Relaxed structures from a DFT study of these cases:
- rutile TiO2 with 2 Y for Ti and 1 O vacancy in 16 formula units; lowest arrangement found, stress-free
- anatase TiO2 with 2 Y for Ti and 1 O vacancy in 16 formula units; lowest arrangement found, stress-free
- α-PbO2-type TiO2 with 2 Y for Ti and 1 O vacancy in 16 formula units; lowest arrangement found, stress-free
- brookite TiO2 with 2 Y for Ti and 1 O vacancy in 16 formula units; lowest arrangement found, stress-free

They can include metastable forms, forms that only their symmetry keeps from distorting, and reference structures, such as a clean host or a free molecule. Many lattices were held, and may come from another functional. Learned potentials proposed many of the starting structures, and made any amorphous part.

A crystal, started in the rutile structure (31 O, 14 Ti and 2 Y atoms), loosely relaxed in PBEsol with the lattice free:
47
Lattice="4.5363 4.5562 6.0657 4.5389 4.5272 -6.0454 -4.793 4.7844 -6.0433" pbc="T T T"
O 0.54 8.54 -10.598
Ti -0.072 9.125 -8.9
Ti 2.295 6.749 -7.489
O 0.607 8.285 -7.488
Ti -0.149 4.72 -6.021
O 3.058 7.815 -5.98
O 1.35 5.995 -5.942
O -1.587 7.939 -5.79
O 0.709 3.64 -4.599
O -1.131 5.35 -4.585
Ti 1.952 7.23 -4.549
O 5.392 8.379 -4.539
O 0.661 8.454 -4.545
O 3.589 10.175 -4.507
O 3.138 3.357 -3.308
O 1.101 10.684 -3.26
O 1.276 6.064 -3.144
O 3.109 7.755 -3.13
Ti 4.398 9.331 -3.05
O 5.823 5.927 -2.995
O -1.625 7.937 -3.023
Ti -0.219 4.807 -2.899
O 5.849 10.569 -2.834
O -1.472 3.348 -2.695
Ti 2.312 6.764 -1.612
O 5.44 8.278 -1.55
O 0.772 8.47 -1.597
Y 2.251 2.313 -1.531
O 0.725 3.923 -1.507
O 3.591 5.317 -1.538
O -1.07 5.677 -1.502
Ti 6.664 6.971 -1.527
O 3.601 10.085 -1.518
O 3.187 7.8 -0.364
O 1.237 6.13 -0.198
Ti -0.073 9.153 -0.19
O 5.905 5.93 -0.058
Ti 4.466 4.586 0.031
Ti -0.166 4.83 -0.038
O 7.695 7.78 -0.042
O 1.162 1.414 0.22
Ti 6.645 7.005 1.44
O 3.659 5.424 1.497
Y 2.254 7.172 1.502
Ti 2.036 2.45 1.556
Ti 4.49 4.616 2.975
O 3.712 5.462 4.535

A crystal, started in the rutile structure (31 O, 14 Ti and 2 Y atoms), loosely relaxed in PBEsol with the lattice free:
47
Lattice="4.5587 4.5411 6.0935 4.5267 4.5721 -6.0928 -4.729 4.7427 -6.1175" pbc="T T T"
O 0.513 8.863 -10.701
Ti -0.135 9.101 -8.885
Ti -2.467 6.909 -7.752
Ti 2.176 6.788 -7.563
Ti 2.078 11.472 -7.562
O 0.696 8.306 -7.529
O -1.582 7.857 -6.247
O 1.28 5.986 -5.969
O 3.062 7.748 -6.017
Ti 4.471 9.227 -5.975
O 0.771 3.592 -4.559
O -1.139 5.121 -4.595
Y -2.641 6.741 -4.611
Ti 1.946 7.209 -4.576
O 0.603 8.401 -4.605
O 5.308 8.44 -4.569
O 3.464 10.158 -4.635
Ti 2.077 11.445 -4.601
O 1.298 5.993 -3.198
O 3.08 7.741 -3.165
O 3.111 3.187 -3.132
O -1.579 7.859 -2.977
Ti -0.057 4.609 -2.869
Ti 4.478 9.208 -2.907
O 5.743 10.669 -2.93
O -1.4 3.216 -2.686
O 5.707 5.923 -2.724
O 0.719 8.295 -1.69
O -1.048 5.588 -1.57
Ti 2.204 6.791 -1.603
O 5.404 8.349 -1.554
O 3.447 10.143 -1.645
O 0.857 3.803 -1.506
O 3.52 5.342 -1.532
O 3.175 7.783 -0.392
O 1.163 1.365 -0.35
Ti -0.104 9.075 -0.324
O 1.197 6.119 -0.154
Ti 4.308 4.524 0.04
O 5.858 5.919 0.016
O 7.658 7.738 0.041
Ti 4.601 9.042 0.142
O 3.54 5.392 1.508
Y 2.231 7.264 1.507
Ti 4.308 4.529 2.982
O 5.856 5.914 2.984
O 3.536 5.326 4.562

A crystal, started in the rutile structure (31 O, 14 Ti and 2 Y atoms), relaxed in PBEsol with the lattice free:
47
Lattice="4.5374 4.5292 6.0792 4.4945 4.55 -6.0621 -4.7874 4.8003 -6.0953" pbc="T T T"
O 0.636 8.524 -10.598
Y 2.088 6.625 -7.661
O 0.726 8.503 -7.686
Ti -0.032 9.142 -6.238
O -3.378 6.185 -6.104
Ti 4.317 9.188 -6.125
Ti 4.456 4.606 -5.98
O 3.056 7.758 -5.957
O 1.108 6.077 -5.773
O 2.946 12.499 -5.773
O 5.295 8.259 -4.568
O 0.742 8.441 -4.56
O 3.419 10.052 -4.614
O 0.822 3.754 -4.504
O 3.572 5.492 -4.539
O -1.103 5.558 -4.527
Ti 2.106 7.016 -4.533
O 5.709 10.559 -3.438
O -1.417 3.152 -3.287
Ti -0.247 4.697 -3.196
O 5.817 5.977 -3.203
Ti 4.26 9.325 -3.153
Ti 4.428 4.699 -3.056
O 3.118 3.192 -2.977
O 1.274 6.019 -2.977
O 3.023 7.818 -2.964
O 1.098 10.663 -2.974
Ti 0.092 9.027 -2.833
O 3.486 10.231 -1.565
Ti 2.148 2.406 -1.502
O 0.812 3.649 -1.469
O -1.007 5.429 -1.547
O 3.681 5.456 -1.483
Ti 2.224 6.728 -1.514
Y 6.803 6.913 -1.483
O 5.383 8.648 -1.508
O 0.739 8.22 -1.388
O 3.078 7.799 -0.056
Ti 4.275 9.315 -0.148
O 3.192 3.233 -0.014
O 1.325 5.995 -0.021
O 5.696 5.927 0.253
Ti 1.936 7.232 1.418
Ti 2.149 2.451 1.477
Ti 6.605 6.951 1.62
O 3.275 3.286 2.771
O 3.754 5.146 4.561

A crystal, started in the rutile structure (31 O, 14 Ti and 2 Y atoms), relaxed in r2SCAN+rVV10 with the lattice free:
47
Lattice="4.5348 4.5293 6.1018 4.4925 4.5497 -6.0849 -4.77 4.7854 -6.1178" pbc="T T T"
O 0.656 8.504 -10.639
Y 2.108 6.641 -7.692
O 0.741 8.505 -7.706
Ti -0.254 4.783 -6.243
Ti -0.021 9.13 -6.248
O -3.361 6.168 -6.127
Ti 4.322 9.179 -6.145
Ti 4.458 4.597 -6.005
O 3.065 7.758 -5.968
O 1.114 6.077 -5.807
O 2.967 12.477 -5.802
O 3.566 5.485 -4.556
O 5.294 8.252 -4.586
O 0.752 8.426 -4.576
O 3.419 10.054 -4.625
O 0.84 3.758 -4.528
O -1.095 5.555 -4.539
Ti 2.121 6.985 -4.548
O 5.719 10.546 -3.442
O -1.393 3.139 -3.316
Ti -0.229 4.687 -3.205
O 5.809 5.973 -3.221
Ti 4.264 9.316 -3.162
Ti 4.429 4.691 -3.065
O 3.121 3.188 -2.988
O 1.278 6.016 -2.99
O 3.026 7.815 -2.979
O 1.107 10.652 -2.987
Ti 0.101 9.017 -2.85
O -1.002 5.412 -1.553
O 3.486 10.229 -1.566
Ti 2.15 2.397 -1.506
O 0.811 3.643 -1.483
O 3.678 5.461 -1.501
Ti 2.232 6.733 -1.517
Y 6.785 6.907 -1.488
O 5.369 8.64 -1.515
O 0.751 8.207 -1.402
O 3.082 7.793 -0.056
O 3.183 3.24 -0.013
O 1.337 5.98 -0.023
O 5.673 5.933 0.263
Ti 1.947 7.206 1.422
Ti 2.155 2.442 1.484
Ti 6.617 6.944 1.626
O 3.265 3.298 2.784
O 3.755 5.143 4.589

A crystal, started in the rutile structure (31 O, 14 Ti and 2 Y atoms), relaxed in LDA with the lattice free:
47
Lattice="4.493 4.4942 6.0327 4.4614 4.5088 -6.0195 -4.7109 4.7272 -6.0441" pbc="T T T"
O 0.69 8.44 -10.517
Y 2.05 6.501 -7.603
O 0.758 8.391 -7.642
Ti 0.015 9.036 -6.192
Ti -0.258 4.735 -6.127
O -3.326 6.114 -6.062
Ti 4.282 9.092 -6.065
Ti 4.439 4.564 -5.945
O 3.049 7.659 -5.942
O 1.094 6.02 -5.706
O 2.974 12.367 -5.714
O 3.373 9.953 -4.581
O 0.821 3.717 -4.486
O 3.548 5.448 -4.505
O -1.099 5.478 -4.488
Ti 2.14 6.923 -4.498
O 5.246 8.18 -4.533
O 0.782 8.362 -4.534
O 5.642 10.464 -3.433
O -1.447 7.991 -3.321
O -1.374 3.079 -3.239
O 5.769 5.94 -3.167
Ti -0.22 4.615 -3.132
Ti 4.229 9.227 -3.107
O 3.104 3.162 -2.965
Ti 4.412 4.65 -3.03
O 1.265 5.957 -2.96
O 1.115 10.545 -2.95
O 3.009 7.738 -2.93
Ti 0.147 8.913 -2.818
Ti 2.15 2.39 -1.498
O 0.809 3.633 -1.489
O -0.991 5.381 -1.532
O 3.652 5.392 -1.469
Ti 2.207 6.644 -1.493
Y 6.763 6.908 -1.482
O 5.367 8.63 -1.508
O 3.446 10.128 -1.536
O 0.775 8.124 -1.351
O 3.09 7.694 -0.055
O 3.167 3.208 -0.02
O 1.322 5.918 -0.01
O 5.651 5.894 0.221
Ti 1.957 7.146 1.412
Ti 2.141 2.415 1.461
Ti 6.563 6.867 1.597
O 3.718 5.073 4.51

A crystal, started in the columbite structure (31 O, 14 Ti and 2 Y atoms), loosely relaxed in PBEsol with the lattice free:
47
Lattice="4.6125 5.4669 -0.0499 4.6438 -5.4928 -0.0992 0.1614 -0.0441 -9.8954" pbc="T T T"
O 3.538 -0.511 -9.723
O 8.369 -0.609 -9.597
O 3.495 -3.432 -9.491
O 3.61 2.187 -9.445
Ti 7.052 -1.867 -8.77
Ti 2.392 -1.724 -8.728
Ti 4.793 0.979 -8.749
Ti 4.549 -4.531 -8.461
O 6.04 -3.473 -7.975
O 5.827 -0.68 -8.018
O 1.142 -0.611 -7.87
O 6.038 2.082 -7.926
O 3.515 -2.108 -7.16
O 3.719 0.638 -7.153
O 8.291 0.626 -7.009
O 3.448 3.375 -7.035
Ti 4.789 -1.006 -6.374
Ti 2.445 1.639 -6.192
Ti 6.963 1.892 -6.224
Ti 4.649 4.464 -6.167
O 6.05 -2.184 -5.565
O 5.911 0.598 -5.495
O 5.925 3.316 -5.542
O 1.216 0.521 -5.215
O 3.891 -0.607 -4.853
O 3.484 2.029 -4.661
O 3.463 -3.403 -4.605
O 8.386 -0.757 -4.611
Ti 6.917 -1.886 -3.899
Ti 4.801 0.903 -3.896
Ti 4.588 -4.538 -3.754
Y 2.364 -1.465 -3.628
O 5.864 -3.352 -3.178
O 5.83 -0.732 -2.986
O 5.895 2.069 -2.908
O 3.67 0.332 -2.486
O 1.036 -0.297 -2.274
O 3.394 3.214 -2.199
O 8.114 0.58 -2.124
O 3.501 -2.228 -1.915
Ti 4.693 -0.978 -1.335
Y 2.294 1.452 -1.268
Ti 6.936 1.757 -1.325
Ti 4.358 4.349 -1.228
O 5.88 -2.14 -0.471
O 5.612 0.665 -0.508
O 5.818 3.42 -0.42

A crystal, started in the columbite structure (31 O, 14 Ti and 2 Y atoms), loosely relaxed in PBEsol with the lattice free:
47
Lattice="4.5878 5.478 -0.0945 4.6702 -5.546 -0.0843 0.1932 0.0092 -9.9984" pbc="T T T"
O 8.238 -0.626 -9.772
O 3.646 -0.651 -9.636
O 3.417 2.099 -9.585
O 3.601 -3.375 -9.516
Ti 4.82 -4.525 -8.815
Ti 6.964 -1.854 -8.844
Ti 2.474 -1.83 -8.813
Ti 4.603 0.943 -8.822
O 6.081 -3.422 -8.03
O 1.223 -0.653 -7.996
O 5.816 -0.7 -7.964
O 5.979 2.048 -8.029
O 8.377 0.604 -7.278
O 3.501 -2.142 -7.152
O 3.494 3.414 -7.202
O 3.712 0.638 -7.116
Ti 7.001 1.648 -6.558
Ti 4.857 4.464 -6.459
Ti 4.779 -1.035 -6.364
Ti 2.522 1.826 -6.303
O 5.964 -2.209 -5.652
O 6.098 3.327 -5.654
O 1.356 0.624 -5.454
O 5.897 0.561 -5.423
O 8.703 -0.696 -4.916
O 3.554 -3.472 -4.75
O 3.798 -0.713 -4.654
O 3.5 2.084 -4.711
Ti 4.86 -4.566 -4.075
Ti 2.68 -2.057 -4.006
Y 7.095 -1.6 -3.822
Ti 4.686 0.969 -3.846
O 5.836 2.326 -3.259
O 5.949 -3.521 -3.003
O 5.749 -0.281 -2.675
O 8.592 0.168 -2.591
O 3.455 -2.061 -2.287
O 3.449 0.629 -2.211
O 3.387 3.254 -1.894
Y 6.98 1.519 -1.508
Ti 2.287 1.736 -1.313
Ti 4.595 -0.89 -1.245
Ti 4.48 4.48 -1.074
O 5.81 -2.107 -0.495
O 5.859 3.386 -0.518
O 0.952 0.667 -0.415
O 5.438 0.593 -0.317

A crystal, started in the columbite structure (31 O, 14 Ti and 2 Y atoms), loosely relaxed in PBEsol with the lattice free:
47
Lattice="4.6953 5.4577 -0.0425 4.643 -5.4148 -0.1997 0.2622 -0.1408 -9.9108" pbc="T T T"
O 3.708 -3.335 -9.72
O 8.57 -0.746 -9.664
O 3.682 2.073 -9.454
Y 2.615 -1.413 -8.878
Ti 5.131 0.949 -8.915
Ti 7.334 -1.83 -8.783
Ti 4.796 -4.501 -8.721
O 6.016 -3.323 -8.122
O 5.987 -0.721 -8.085
O 6.149 2.09 -7.988
O 3.872 0.243 -7.653
O 1.2 -0.482 -7.463
O 8.343 0.602 -7.193
O 3.636 -2.221 -7.042
O 3.61 3.256 -6.996
Ti 4.934 -1.078 -6.438
Ti 7.266 1.857 -6.374
Y 2.544 1.297 -6.24
Ti 4.757 4.47 -6.099
O 5.849 0.609 -5.676
O 6.045 -2.172 -5.449
O 6.039 3.26 -5.421
O 0.978 0.425 -5.052
O 3.678 -0.58 -4.851
O 3.453 -3.411 -4.646
O 8.252 -0.728 -4.629
O 3.587 1.97 -4.331
Ti 5.075 0.887 -4.09
Ti 7.182 -1.996 -3.917
Ti 2.368 -1.702 -3.822
Ti 4.691 -4.508 -3.739
O 5.706 -0.636 -3.062
O 6.108 2.036 -3.069
O 6.037 -3.5 -2.867
O 1.114 -0.741 -2.784
O 3.492 -2.065 -2.323
O 8.336 0.618 -2.192
O 3.431 3.205 -1.982
Ti 4.867 -1.071 -1.488
Ti 7.064 1.821 -1.371
Ti 4.595 4.412 -1.247
Ti 2.317 1.623 -0.979
O 3.522 -0.011 -0.666
O 5.898 3.266 -0.657
O 5.974 -2.151 -0.551
O 5.909 0.595 -0.602
O 1.09 0.528 -0.121

A crystal, started in the columbite structure (31 O, 14 Ti and 2 Y atoms), relaxed in PBEsol with the lattice free:
47
Lattice="4.675 5.3823 0.1706 4.7224 -5.421 0.1215 -0.3147 -0.0444 -9.9756" pbc="T T T"
O 2.865 -3.44 -9.431
O 3.277 -0.72 -9.441
O 2.869 1.935 -9.306
O 8.048 -0.802 -9.134
Ti 2.019 -1.75 -8.598
Ti 4.057 -4.48 -8.549
Ti 6.554 -1.822 -8.531
Ti 4.434 1.021 -8.549
O 5.542 -0.454 -7.916
O 5.247 -3.233 -7.813
O 0.961 -0.343 -7.771
O 5.206 2.382 -7.649
O 2.935 -2.251 -7.062
O 3.424 0.507 -6.956
Ti 1.765 1.206 -6.787
O 7.95 0.494 -6.731
O 7.014 -2.291 -6.607
Y 4.632 -1.189 -6.044
Y 4.273 3.973 -6.035
Ti 7.065 1.755 -5.629
O 0.976 0.767 -5.254
O 5.674 0.623 -5.106
O 6.063 3.276 -4.93
O 3.655 -3.118 -4.518
O 3.5 -0.458 -4.255
O 3.531 2.371 -4.259
O 8.143 -0.466 -4.096
Ti 4.558 1.044 -3.587
Ti 4.774 -4.419 -3.467
Ti 2.299 -1.656 -3.548
Ti 7.246 -1.687 -3.087
O 0.994 -0.556 -2.769
O 6.032 -3.312 -2.661
O 5.705 -0.682 -2.661
O 5.984 2.047 -2.641
O 3.368 -2.026 -1.921
O 3.574 0.706 -1.869
O 8.295 0.67 -1.738
O 3.417 3.38 -1.689
Ti 4.645 -0.9 -1.085
Ti 6.962 1.777 -1.075
Ti 2.296 1.732 -1.001
Ti 4.75 4.53 -0.885
O 0.914 0.711 -0.294
O 5.634 0.719 -0.254
O 5.934 -2.025 -0.206
O 5.935 3.397 -0.156

A crystal, started in the columbite structure (31 O, 14 Ti and 2 Y atoms), loosely relaxed in r2SCAN+rVV10 with the lattice free:
47
Lattice="4.6731 5.3915 0.1665 4.718 -5.428 0.1135 -0.3015 -0.0481 -9.9813" pbc="T T T"
O 3.288 -0.715 -9.453
O 2.886 -3.44 -9.444
O 2.888 1.942 -9.31
O 8.051 -0.803 -9.151
Ti 4.074 -4.491 -8.567
Ti 6.555 -1.826 -8.553
Ti 2.032 -1.749 -8.608
Ti 4.45 1.02 -8.556
O 5.553 -0.459 -7.924
O 5.257 -3.244 -7.826
O 0.975 -0.345 -7.779
O 5.241 2.368 -7.642
O 2.953 -2.24 -7.075
O 3.438 0.519 -6.962
O 7.95 0.504 -6.753
Ti 1.78 1.209 -6.784
O 7.009 -2.291 -6.61
Y 4.654 -1.201 -6.039
Y 4.276 3.977 -6.042
Ti 7.056 1.767 -5.665
O 0.984 0.763 -5.255
O 5.678 0.636 -5.114
O 6.067 3.287 -4.939
O 3.654 -3.124 -4.533
O 3.497 -0.454 -4.262
O 3.528 2.372 -4.267
O 8.134 -0.464 -4.107
Ti 2.299 -1.654 -3.554
Ti 4.558 1.047 -3.594
Ti 4.765 -4.422 -3.485
Ti 7.238 -1.689 -3.103
O 0.994 -0.558 -2.77
O 6.022 -3.316 -2.669
O 5.701 -0.679 -2.674
O 5.979 2.057 -2.647
O 3.372 -2.036 -1.927
O 3.568 0.7 -1.873
O 8.285 0.663 -1.749
O 3.416 3.376 -1.699
Ti 4.636 -0.905 -1.093
Ti 6.958 1.774 -1.08
Ti 2.295 1.728 -1.005
Ti 4.744 4.529 -0.896
O 0.921 0.701 -0.299
O 5.641 0.712 -0.258
O 5.925 -2.034 -0.217
O 5.922 3.394 -0.158

A crystal, started in the columbite structure (31 O, 14 Ti and 2 Y atoms), loosely relaxed in LDA with the lattice free:
47
Lattice="4.6454 5.3292 0.1649 4.6813 -5.3577 0.1166 -0.304 -0.044 -9.8806" pbc="T T T"
O 3.264 -0.7 -9.351
O 2.851 -3.397 -9.346
O 2.85 1.914 -9.207
O 8 -0.788 -9.054
Ti 4.047 -4.428 -8.469
Ti 6.523 -1.798 -8.451
Ti 2.005 -1.735 -8.521
Ti 4.406 1.01 -8.464
O 5.515 -0.435 -7.843
O 5.204 -3.174 -7.723
O 0.959 -0.322 -7.708
O 5.179 2.369 -7.568
O 2.913 -2.229 -6.996
O 3.412 0.493 -6.885
O 7.896 0.486 -6.678
Ti 1.768 1.194 -6.716
O 6.966 -2.256 -6.538
Y 4.615 -1.203 -5.99
Y 4.255 3.94 -5.978
Ti 7.016 1.73 -5.583
O 0.97 0.736 -5.202
O 5.632 0.608 -5.07
O 6.022 3.236 -4.89
O 3.641 -3.064 -4.483
O 3.472 -0.443 -4.228
O 3.503 2.366 -4.232
O 8.071 -0.421 -4.068
Ti 4.532 1.033 -3.563
Ti 2.289 -1.636 -3.519
Ti 4.722 -4.363 -3.443
Ti 7.186 -1.658 -3.071
O 5.653 -0.658 -2.657
O 0.988 -0.548 -2.745
O 5.987 -3.263 -2.638
O 5.943 2.029 -2.627
O 3.344 -2.006 -1.907
O 3.551 0.701 -1.86
O 8.237 0.659 -1.721
O 3.393 3.34 -1.674
Ti 4.606 -0.879 -1.076
Ti 6.908 1.768 -1.062
Ti 2.274 1.72 -1.001
Ti 4.711 4.49 -0.892
O 0.906 0.708 -0.287
O 5.589 0.715 -0.258
O 5.891 -1.997 -0.209
O 5.898 3.361 -0.161

A crystal, started in the brookite structure (31 O, 14 Ti and 2 Y atoms), loosely relaxed in PBEsol with the lattice free:
47
Lattice="-0.0203 5.5284 5.2419 0.0343 5.4052 -5.111 -9.4913 -0.0118 0.0491" pbc="T T T"
Ti -1.139 5.012 -4.447
O -9.263 6.156 -4.126
Y -6.114 5.007 -3.354
O -4.399 6.302 -3.436
O -2.099 4.864 -2.707
O -2.496 7.64 -2.654
O -6.96 3.178 -2.259
O -7.23 6.284 -1.953
Ti -1.134 3.431 -1.761
Ti -3.533 5.845 -1.841
Ti -1.259 8.748 -1.8
O -4.789 4.561 -1.552
O -9.355 1.951 -1.509
O -9.416 7.48 -1.362
O -4.538 1.892 -0.883
O -4.606 7.24 -0.855
O -0.125 4.713 -0.848
Ti -5.918 3.13 -0.688
Ti -8.419 6.123 -0.579
Ti -6.086 8.316 -0.432
O -2.461 0.71 -0.186
O -2.175 3.419 -0.189
O -2.581 6.126 -0.104
O -2.264 8.891 -0.083
O -6.971 1.679 0.14
O -7.171 9.901 0.063
O -7.122 4.47 0.372
O -7.215 7.227 0.546
Ti -3.437 7.731 0.621
Ti -3.484 2.312 0.8
Ti -1.31 5.06 0.847
O -4.79 3.6 0.944
O -4.892 8.939 0.851
O -0.02 6.367 1.077
O -0.339 3.719 1.73
Y -8.113 2.477 1.822
Ti -6.08 4.989 1.801
O -0.092 9.064 1.752
O -4.65 6.166 1.992
Ti -8.407 7.683 2.143
O -2.53 7.743 2.419
O -2.298 4.98 2.504
O -7.432 5.946 2.845
O -6.405 3.561 2.929
Ti -3.298 6.388 3.307
O -0.255 4.761 4.269
Ti -8.244 5.887 4.536

A crystal, started in the brookite structure (31 O, 14 Ti and 2 Y atoms), loosely relaxed in PBEsol with the lattice free:
47
Lattice="0.0216 5.5803 5.2501 0.074 5.5051 -5.1703 -9.4261 -0.081 0.0471" pbc="T T T"
Ti -1.045 5.038 -4.585
O -9.193 6.21 -4.311
O -4.658 6.352 -3.586
Ti -5.833 5.017 -3.239
O -1.945 4.795 -2.936
O -2.443 7.79 -2.855
O -6.888 3.174 -2.46
O -7.192 5.971 -2.233
Ti -1.105 8.837 -1.953
Ti -1.1 3.415 -1.876
Y -3.332 5.985 -1.766
O -4.954 4.581 -1.663
O -9.32 1.868 -1.643
O -9.31 7.394 -1.502
O -4.513 1.942 -0.96
O -0.107 4.738 -0.942
Ti -5.952 3.161 -0.813
Ti -8.268 6.006 -0.667
O -4.501 7.572 -0.715
O -2.229 3.563 -0.285
Ti -5.983 8.637 -0.317
O -2.477 0.69 -0.198
O -2.139 9.077 -0.249
O -7.112 1.894 -0.083
O -2.444 6.357 0.194
O -6.995 4.658 0.272
O -7.176 7.441 0.312
O -6.801 10.322 0.269
Ti -3.518 2.31 0.688
Ti -3.273 8.042 0.654
Ti -1.211 5.078 0.804
O -4.835 3.539 0.941
O -9.273 6.253 1.016
O -4.747 9.168 1.079
O 0.01 9.106 1.614
O -0.222 3.687 1.667
Ti -6.025 4.903 1.844
Y -7.985 2.266 1.851
Ti -8.248 7.692 2.034
O -4.617 5.992 2.151
O -2.115 5.032 2.514
O -2.489 7.82 2.462
O -7.316 5.98 2.793
O -6.46 3.517 3.05
Ti -3.21 6.385 3.302
O -0.043 4.693 4.231
Ti -8.125 5.924 4.501

A crystal, started in the brookite structure (31 O, 14 Ti and 2 Y atoms), loosely relaxed in PBEsol with the lattice free:
47
Lattice="-0.146 5.5294 5.1955 -0.0438 5.5673 -5.2355 -9.4728 0.1603 0.0919" pbc="T T T"
Ti -1.197 4.895 -4.525
O -9.4 6.487 -4.179
O -4.388 6.421 -3.511
Y -6.117 5.197 -3.427
O -2.157 4.883 -2.883
O -2.44 7.719 -2.857
O -7.063 3.522 -2.289
O -7.274 6.746 -2.184
Ti -1.263 3.287 -1.938
Ti -3.516 5.974 -1.868
Ti -1.274 8.827 -1.949
O -9.452 2.121 -1.648
O -4.835 4.777 -1.563
O -9.424 7.737 -1.541
O -0.097 4.757 -1.024
O -4.421 7.428 -1.01
Y -6.148 8.716 -1.024
Ti -6.202 3.62 -0.671
Ti -8.39 6.362 -0.651
O -2.618 0.603 -0.362
O -2.073 3.327 -0.259
O -2.481 6.061 -0.219
O -2.246 8.941 -0.248
O -4.745 2.699 -0.051
O -7.298 10.559 -0.125
O -7.429 2.291 0.195
O -6.88 5.132 0.164
O -7.453 7.703 0.423
Ti -1.251 4.969 0.549
Ti -3.667 7.907 0.628
Ti -3.258 1.985 0.689
O -4.896 9.15 0.842
O -9.481 6.482 1.029
O -4.672 6.45 1.542
O -0.244 9.144 1.544
O -0.168 3.574 1.648
Ti -8.333 2.447 1.871
Ti -6.232 5.462 2.006
Ti -8.513 7.911 1.953
O -6.995 3.736 2.311
O -2.296 4.816 2.262
O -2.703 7.684 2.415
O -7.445 6.449 2.885
Ti -3.443 5.951 3.005
O -4.984 4.941 3.374
O -0.356 4.807 4.163
Ti -8.468 6.212 4.588

A crystal, started in the brookite structure (31 O, 14 Ti and 2 Y atoms), loosely relaxed in PBEsol with the lattice free:
47
Lattice="0.0222 5.5245 5.3083 0.0176 5.4116 -5.1883 -9.3318 -0.0336 -0.0041" pbc="T T T"
Ti -1.293 4.942 -4.393
O -0.02 6.241 -4.181
Y -5.849 5.296 -3.642
O -3.968 6.651 -3.28
O -7.028 3.472 -2.841
O -2.112 4.897 -2.705
O -7.316 6.11 -2.181
Ti -1.237 3.181 -1.956
O -4.749 4.619 -1.755
Ti -3.498 5.813 -1.655
O -9.179 1.989 -1.597
O -0.089 7.353 -1.557
Ti -1.07 8.966 -1.635
O -4.636 1.69 -0.911
Y -6.217 3.228 -0.865
O -0.135 4.622 -0.855
O -4.566 7.257 -0.839
Ti -5.926 8.578 -0.724
Ti -8.267 5.997 -0.58
O -2.545 0.535 -0.253
O -2.166 3.309 -0.206
O -2.176 8.761 -0.142
O -6.91 10.153 -0.099
O -2.532 6.012 -0.026
O -7.27 7.565 0.212
Ti -3.552 2.238 0.411
O -6.969 4.907 0.379
O -7.142 1.708 0.487
Ti -1.196 4.898 0.754
Ti -3.507 7.673 0.798
O -4.769 3.613 0.905
O -4.745 8.994 0.883
O -0.007 6.256 1.072
O -0.263 8.977 1.708
O -0.157 3.537 1.757
O -4.575 6.266 1.767
Ti -5.836 4.807 1.87
Ti -8.11 7.706 1.938
Ti -8.306 2.085 2.028
O -2.236 4.704 2.484
O -2.543 7.595 2.528
O -6.831 3.306 2.762
O -7.175 6.246 2.914
Ti -3.52 5.889 3.341
O -4.778 4.573 3.572
O -0.135 4.78 4.377
Ti -8.077 6.052 4.561

A crystal, started in the brookite structure (31 O, 14 Ti and 2 Y atoms), loosely relaxed in PBEsol with the lattice free:
47
Lattice="0.0091 5.4838 5.2414 0.032 5.4688 -5.2254 -9.3854 -0.0347 0.0204" pbc="T T T"
O -9.183 6.265 -4.305
O -4.344 6.103 -3.517
O -0.597 3.794 -3.367
Ti -5.796 4.926 -3.261
O -6.942 6.274 -2.77
O -2.414 7.429 -2.73
O -6.895 3.718 -2.145
Ti -1.177 8.678 -1.977
O -9.201 7.41 -1.828
Ti -1.274 3.026 -1.673
Ti -3.618 6.228 -1.703
O -9.352 1.805 -1.562
O -4.651 4.631 -1.579
O -0.505 4.599 -1.004
Y -8.063 5.694 -0.97
O -4.564 1.869 -0.869
O -4.592 7.463 -0.949
Ti -5.997 8.782 -0.669
Ti -5.721 3.316 -0.602
O -2.474 0.547 -0.225
O -2.12 8.763 -0.248
O -2.243 3.217 -0.056
O -2.62 6.097 -0.119
O -7.085 7.533 -0.016
O -7.21 2.133 0.114
O -6.828 10.268 0.275
O -6.677 4.732 0.392
Ti -1.013 10.432 0.461
Ti -1.233 4.997 0.717
Ti -3.485 2.097 0.755
Ti -3.418 7.744 0.784
O 0.005 6.248 0.881
O -4.795 8.964 1.002
O -4.727 3.423 1.089
O -0.118 3.602 1.596
O -4.542 6.269 1.713
Ti -8.133 2.315 1.847
Y -8.188 7.841 1.813
Ti -5.863 4.978 2.013
O -2.166 4.833 2.476
O -2.611 7.673 2.467
O -6.875 3.422 2.844
O -7.126 6.118 2.913
Ti -3.477 5.926 3.335
O -4.75 4.659 3.629
O 0.007 4.595 4.281
Ti -8.024 6.082 4.583

A crystal, started in the brookite structure (31 O, 14 Ti and 2 Y atoms), loosely relaxed in PBEsol with the lattice free:
47
Lattice="0.1187 5.4648 5.221 -0.0308 5.5575 -5.3194 -9.3495 -0.0742 -0.1337" pbc="T T T"
Ti -1.335 4.92 -4.677
O -0.018 6.322 -4.414
O -4.592 6.315 -3.685
Ti -5.9 4.973 -3.318
O -2.544 7.642 -3.006
O -2.188 4.851 -2.909
O -7.161 6.233 -2.604
O -6.851 3.428 -2.469
Ti -3.478 6.002 -2.071
O -9.243 1.931 -2.002
Ti -1.135 3.415 -1.946
Ti -1.2 8.672 -1.912
O -4.735 4.664 -1.756
O 0.016 7.288 -1.74
O -0.02 4.657 -1.067
O -4.534 7.473 -1.08
O -4.646 1.802 -1.038
O -0.197 10.027 -1.031
Ti -8.178 5.973 -0.89
Ti -5.906 3.196 -0.824
Ti -5.859 8.724 -0.636
O -2.567 6.18 -0.458
O -2.171 3.192 -0.394
O -2.57 0.563 -0.184
O -2.142 8.799 -0.198
O -7.199 7.671 -0.136
O -6.768 4.879 -0.021
O -7.181 2.16 0.149
O -6.605 10.295 0.257
Ti -3.436 7.632 0.521
Ti -3.489 2.108 0.712
O -9.06 6.351 0.707
O -4.736 3.515 0.805
Y -1.308 4.939 0.809
O -4.679 8.948 0.91
O 0.003 9.166 1.528
Ti -5.797 5.024 1.569
Ti -8.331 1.843 1.651
O -4.319 6.154 1.668
Ti -8.099 7.761 1.665
O -0.024 3.453 1.835
O -6.915 6.328 2.246
O -2.266 7.503 2.222
O -2.326 4.702 2.743
O -6.261 4 3.069
Ti -3.136 6.279 3.223
Y -7.832 5.759 4.129
